Relaxed structures: Pnma Sb2S3(101) on R-3m KYS2(10-11)

2 cells of Sb2S3(101) on 4 of KYS2(10-11), with [010] along [01-1-1]; the film is strained by +0.0% and −3.6% in the plane and +1.3% along its normal. The learned potential PET-MAD placed the film on the substrate, for up to three pairs of terminations. DFT then relaxed up to 6 Å on each side of the interface, with the rest of the substrate held and the rest of the film rigid, and the same atoms of each slab alone.

The interface (24 K, 120 S, 48 Sb and 24 Y atoms), relaxed in r2SCAN+rVV10:
216
Lattice="-2.0133 7.3645 0 -14.0929 -7.3645 0 0 0 60.48" pbc="T T F"
K -12.104 -3.041 7.154
K -6.064 4.324 7.154
S -14.058 -0.856 7.986
S -10.1 -0.922 8.029
S -6.005 -0.856 7.986
S -2.047 -0.922 8.029
Y -14.108 -6.949 9.059
Y -8.068 0.415 9.059
Y -12.065 0.491 9.106
Y -4.012 0.491 9.106
S -12.099 -5.083 9.783
S -10.046 2.219 9.845
S -1.993 2.219 9.845
S -6.059 2.281 9.783
K -14.133 -2.806 10.541
K -6.08 -2.806 10.541
K -10.025 -2.822 10.562
K -3.985 4.543 10.562
S -8.042 -0.494 11.545
S -2.002 6.871 11.545
S -12.09 -0.494 11.556
S -4.037 -0.494 11.556
Y -12.082 -6.13 12.376
Y -10.062 1.216 12.384
Y -6.042 1.234 12.376
Y -2.009 1.217 12.384
S -14.093 -4.509 13.296
S -10.066 -4.509 13.296
S -8.053 2.856 13.296
S -4.027 2.856 13.296
K -12.08 -2.201 14.104
K -8.053 -2.201 14.104
K -6.04 5.163 14.104
K -2.013 5.163 14.104
S -14.093 0.106 14.913
S -10.066 0.106 14.913
S -6.04 0.106 14.913
S -2.013 0.106 14.913
Y -14.093 -5.609 15.826
Y -12.08 1.756 15.826
Y -8.053 1.756 15.826
Y -4.027 1.756 15.826
S -12.08 -3.958 16.739
S -8.053 -3.958 16.739
S -6.04 3.406 16.739
S -2.013 3.406 16.739
K -14.093 -1.651 17.548
K -10.066 -1.651 17.548
K -6.04 -1.651 17.548
K -4.027 5.713 17.548
S -14.093 -6.708 18.356
S -12.08 0.656 18.356
S -8.053 0.656 18.356
S -4.026 0.656 18.356
Y -12.08 -5.058 19.27
Y -10.066 2.306 19.27
Y -6.04 2.306 19.27
Y -2.013 2.306 19.27
S -14.093 -3.408 20.183
S -10.066 -3.408 20.183
S -8.053 3.957 20.183
S -4.027 3.957 20.183
K -12.08 -1.101 20.991
K -8.053 -1.101 20.991
K -4.027 -1.101 20.991
K -2.013 6.264 20.991
S -12.08 -6.158 21.8
S -10.066 1.207 21.8
S -6.04 1.207 21.8
S -2.013 1.207 21.8
Y -14.109 -4.525 22.703
Y -10.04 -4.536 22.689
Y -8.057 2.855 22.734
Y -4.041 2.866 22.69
S -8.072 -2.876 23.63
S -12.081 -2.84 23.584
S -6.051 4.525 23.61
S -1.992 4.543 23.566
K -1.991 -0.546 24.401
K -14.167 -0.473 24.453
K -6.059 -0.476 24.502
K -9.979 -0.586 24.629
S -12.127 1.669 25.246
S -8.037 1.79 25.242
S -3.967 1.802 25.209
S -14.152 -5.544 25.331
Y -12.059 -3.916 25.971
Y -8.118 -4.028 26.129
Y -5.979 3.416 26.108
Y -2.019 3.61 26.087
S -6.086 -2.321 26.922
S -4.042 4.992 26.915
S -14.021 -2.149 27.014
S -10.157 -2.631 27.128
K -2.903 0.415 27.643
K -11.612 -0.145 28.126
S -8.291 -0.434 28.698
S -9.913 2.493 28.796
S -5.836 2.475 28.822
S -1.781 2.97 29.108
Sb -6.677 -2.226 29.282
S -2.624 6.746 29.41
Sb -14.741 -2.174 29.469
S -4.296 -1.175 29.616
Sb -13.682 -5.774 29.841
Sb -7.92 1.588 29.997
Sb -5.102 4.258 30.508
S -13.24 0.406 30.971
S -12.115 -3.331 31.062
Sb -3.618 0.758 31.544
Sb -9.812 -4.638 31.666
Sb -10.634 -0.964 31.696
S -6.991 3.824 32.038
S -5.942 0.249 32.083
S -14.402 -5.816 32.193
S -8.63 -2.307 32.506
S -15.273 -2.225 32.458
S -9.631 1.281 32.557
S -2.771 -0.974 33.14
Sb -13.286 -3.622 33.226
Sb -14.211 -0.058 33.212
S -3.809 2.731 33.242
S -11.845 -1.217 33.83
S -10.666 -4.899 33.926
Sb -6.119 2.118 33.927
Sb -5.013 -1.55 34.141
Sb -9.08 -2.478 35.031
Sb -10.086 1.204 35.031
S -7.976 -0.194 35.183
S -8.983 3.488 35.183
Sb -2.416 1.107 35.492
Sb -3.422 4.789 35.492
S -4.843 0.502 35.788
S -5.849 4.184 35.788
S -13.584 -5.561 36.13
S -14.59 -1.878 36.13
S -1.877 -0.725 37.177
S -2.884 2.958 37.177
S -11.611 -3.101 37.526
S -12.617 0.581 37.526
Sb -14.038 -3.706 37.818
Sb -15.045 -0.024 37.818
S -8.466 -2.406 38.126
S -9.473 1.277 38.126
Sb -7.366 -0.12 38.275
Sb -8.372 3.562 38.275
Sb -10.41 -4.73 39.261
S -4.782 -1.449 39.342
Sb -11.416 -1.047 39.261
S -5.789 2.233 39.342
Sb -3.333 0.905 39.812
Sb -4.34 4.587 39.812
S -12.641 -5.342 40.102
S -13.648 -1.659 40.102
S -1.228 -0.515 40.649
S -2.235 3.168 40.649
S -7.81 -0.28 40.776
S -8.817 3.403 40.776
S -10.497 -2.814 41.316
S -11.504 0.868 41.316
Sb -5.711 -1.701 41.623
Sb -6.718 1.981 41.623
S -4.26 0.651 42.09
S -5.267 4.333 42.09
Sb -12.726 -3.422 42.166
Sb -13.732 0.261 42.166
Sb -1.679 -0.673 43.147
Sb -2.685 3.009 43.147
S -0.575 1.61 43.299
S -1.582 5.293 43.299
Sb -9.108 -4.453 43.608
Sb -10.114 -0.77 43.608
S -11.534 -5.058 43.904
S -12.541 -1.376 43.904
S -7.189 -0.074 44.247
S -8.196 3.609 44.247
S -9.575 -2.602 45.294
S -10.582 1.08 45.294
S -4.21 -1.296 45.643
S -5.216 2.386 45.643
Sb -6.637 -1.901 45.935
Sb -7.644 1.781 45.935
S -2.072 3.082 46.243
S -3.079 6.764 46.243
Sb -14.057 -5.68 46.392
Sb -15.064 -1.998 46.392
Sb -4.023 0.729 47.393
Sb -5.029 4.411 47.393
S -12.442 -3.31 47.508
S -13.448 0.372 47.508
Sb -10.015 -4.619 48.02
Sb -11.021 -0.937 48.02
S -6.276 0.137 48.203
S -7.282 3.82 48.203
S -14.506 -5.834 48.887
S -8.9 -2.36 48.906
S -15.512 -2.152 48.887
S -9.907 1.322 48.906
S -3.114 -0.99 49.36
S -4.121 2.692 49.36
Sb -13.438 -3.574 49.737
Sb -14.445 0.109 49.737
S -11.002 -4.894 50.255
Sb -5.29 -1.578 50.302
S -12.009 -1.212 50.255
Sb -6.297 2.104 50.302
Sb -9.35 -2.489 51.355
Sb -10.356 1.193 51.355
S -8.332 -0.233 51.776
Sb -2.641 1.134 51.788
S -9.339 3.449 51.776
Sb -3.648 4.816 51.788
S -5.041 0.479 52.005
S -6.047 4.161 52.005
S -1.856 -0.631 53.378
S -2.862 3.052 53.378

The strained slab of Pnma Sb2S3(101) alone (72 S and 48 Sb atoms), relaxed in r2SCAN+rVV10:
120
Lattice="-2.0133 7.3645 0 -14.0929 -7.3645 0 0 0 38.4" pbc="T T F"
S -7.272 -0.202 6.518
S -8.279 3.48 6.518
S -4.091 -1.306 7.893
S -5.098 2.376 7.893
Sb -6.49 -1.967 8.11
Sb -7.497 1.716 8.11
S -1.794 3.074 8.11
S -2.801 6.756 8.11
Sb -13.86 -5.713 8.519
Sb -14.867 -2.031 8.52
S -12.187 -3.308 9.649
S -13.194 0.375 9.648
Sb -3.838 0.759 9.59
Sb -4.845 4.441 9.59
Sb -9.747 -4.62 10.171
Sb -10.753 -0.936 10.168
S -6.01 0.157 10.54
S -7.017 3.838 10.54
S -14.298 -5.851 10.972
S -8.673 -2.358 11.028
S -15.306 -2.169 10.973
S -9.678 1.324 11.028
S -2.843 -0.971 11.674
S -3.85 2.711 11.674
Sb -13.189 -3.583 11.876
Sb -14.194 0.098 11.876
S -10.754 -4.896 12.391
S -11.759 -1.213 12.388
Sb -5.079 -1.564 12.516
Sb -6.086 2.118 12.517
Sb -9.122 -2.51 13.517
Sb -10.129 1.172 13.517
S -8.019 -0.226 13.67
S -9.026 3.456 13.67
Sb -2.459 1.076 13.979
Sb -3.465 4.758 13.979
S -4.885 0.47 14.275
S -5.892 4.152 14.275
S -13.626 -5.592 14.617
S -14.633 -1.91 14.617
S -1.92 -0.756 15.664
S -2.926 2.926 15.664
S -11.653 -3.133 16.013
S -12.66 0.549 16.013
Sb -14.081 -3.738 16.305
Sb -15.088 -0.055 16.305
S -8.509 -2.437 16.613
S -9.516 1.245 16.613
Sb -7.408 -0.152 16.762
Sb -8.415 3.53 16.762
Sb -10.452 -4.761 17.747
Sb -11.459 -1.079 17.747
S -4.825 -1.481 17.829
S -5.832 2.201 17.829
Sb -3.376 0.873 18.299
Sb -4.383 4.555 18.299
S -12.684 -5.373 18.589
S -13.69 -1.691 18.589
S -1.271 -0.546 19.136
S -2.278 3.136 19.136
S -7.853 -0.311 19.263
S -8.86 3.371 19.263
S -10.54 -2.845 19.803
S -11.547 0.837 19.803
Sb -5.754 -1.733 20.11
Sb -6.761 1.95 20.11
S -4.303 0.619 20.577
S -5.31 4.301 20.577
Sb -12.769 -3.453 20.653
Sb -13.775 0.229 20.653
Sb -1.721 -0.705 21.634
Sb -2.728 2.977 21.634
S -0.618 1.579 21.786
S -1.624 5.261 21.786
Sb -9.15 -4.484 22.095
Sb -10.157 -0.802 22.095
S -11.577 -5.09 22.391
S -12.584 -1.407 22.391
S -7.232 -0.105 22.734
S -8.239 3.577 22.734
S -9.618 -2.634 23.78
S -10.625 1.049 23.78
S -4.252 -1.328 24.129
S -5.259 2.354 24.129
Sb -6.68 -1.933 24.422
Sb -7.686 1.749 24.422
S -2.115 3.05 24.729
S -3.121 6.732 24.729
Sb -14.1 -5.712 24.878
Sb -15.107 -2.029 24.878
Sb -4.065 0.697 25.88
Sb -5.072 4.379 25.88
S -12.485 -3.342 25.994
S -13.491 0.34 25.994
Sb -10.057 -4.651 26.507
Sb -11.064 -0.968 26.507
S -6.318 0.106 26.689
S -7.325 3.788 26.689
S -8.943 -2.392 27.393
S -9.95 1.291 27.393
S -0.456 1.499 27.374
S -1.462 5.181 27.374
S -3.157 -1.022 27.846
S -4.164 2.66 27.846
Sb -13.481 -3.605 28.223
Sb -14.488 0.077 28.223
S -11.045 -4.926 28.742
S -12.052 -1.243 28.742
Sb -5.333 -1.61 28.789
Sb -6.34 2.073 28.789
Sb -9.393 -2.521 29.842
Sb -10.399 1.161 29.842
S -8.375 -0.265 30.263
Sb -2.684 1.102 30.275
S -9.382 3.418 30.263
Sb -3.691 4.784 30.275
S -5.084 0.447 30.492
S -6.09 4.129 30.492
S -1.899 -0.662 31.864
S -2.905 3.02 31.864
